Relaxed structures: Pna21 BiInO3(010) on F-43m ZnTe(110)

1 cell of BiInO3(010) on 2 of ZnTe(110), with [100] along [001]; the film is strained by +3.4% and +1.9% in the plane and −2.0% along its normal. The learned potential PET-MAD placed the film on the substrate, for up to three pairs of terminations. DFT then relaxed up to 6 Å on each side of the interface, with the rest of the substrate held and the rest of the film rigid, and the same atoms of each slab alone.

The strained slab of Pna21 BiInO3(010) alone (14 Bi, 14 In and 42 O atoms), relaxed in r2SCAN+rVV10:
70
Lattice="0 6.0853 0 -8.606 0 0 0 0 32" pbc="T T F"
O -5.604 1.246 6.897
O -2.212 1.42 6.983
O -8.393 6.028 7.523
Bi -0.299 2.075 7.609
Bi -4.381 2.732 7.591
In -6.305 5.734 7.946
In -2.015 5.704 8.019
O -6.293 3.684 8.492
O -4.04 5.428 8.562
O -1.384 3.872 8.745
O -1.141 1.12 9.481
O -4.03 2.386 9.736
O -6.315 0.683 9.812
In -6.247 2.78 10.447
In -1.994 2.828 10.478
Bi -4.327 0.118 10.57
Bi -8.552 5.43 10.564
O -8.272 3.155 11.134
O -1.942 4.856 11.368
O -5.579 4.569 11.56
O -5.572 1.606 12.181
O -1.947 1.819 12.36
O -8.3 0.074 12.644
Bi -0.039 2.439 13.235
In -6.244 5.887 13.227
Bi -4.347 3.253 13.258
In -1.938 5.87 13.262
O -3.998 5.59 13.855
O -6.254 3.849 14.139
O -1.259 4.075 14.313
O -1.254 1.03 14.929
O -6.255 0.807 15.11
O -3.996 2.548 15.39
Bi -4.347 0.21 15.991
In -6.244 2.844 16.021
In -1.936 2.827 15.98
Bi -0.039 5.479 16.014
O -8.301 3.114 16.604
O -1.952 4.863 16.881
O -5.571 4.651 17.065
O -5.572 1.606 17.687
O -1.947 1.819 17.866
O -8.3 0.074 18.15
Bi -0.039 2.439 18.741
In -6.244 5.887 18.734
Bi -4.347 3.253 18.764
In -1.938 5.87 18.769
O -3.998 5.59 19.362
O -6.254 3.849 19.646
O -1.259 4.075 19.82
O -1.267 1.109 20.433
O -6.25 0.814 20.626
O -3.961 2.52 20.858
Bi -0.02 5.555 21.428
Bi -4.253 0.241 21.457
In -6.303 2.837 21.525
In -1.942 2.891 21.551
O -2.013 4.998 22.181
O -8.332 3.288 22.265
O -5.439 4.54 22.523
O -5.672 1.79 23.251
O -8.342 0.26 23.445
O -1.994 1.99 23.515
In -6.317 6.05 23.994
In -1.996 6.025 24.059
Bi -0.085 2.932 24.42
Bi -4.594 3.592 24.396
O -4.086 5.735 24.462
O -6.509 4.25 25.03
O -1.313 4.42 25.105
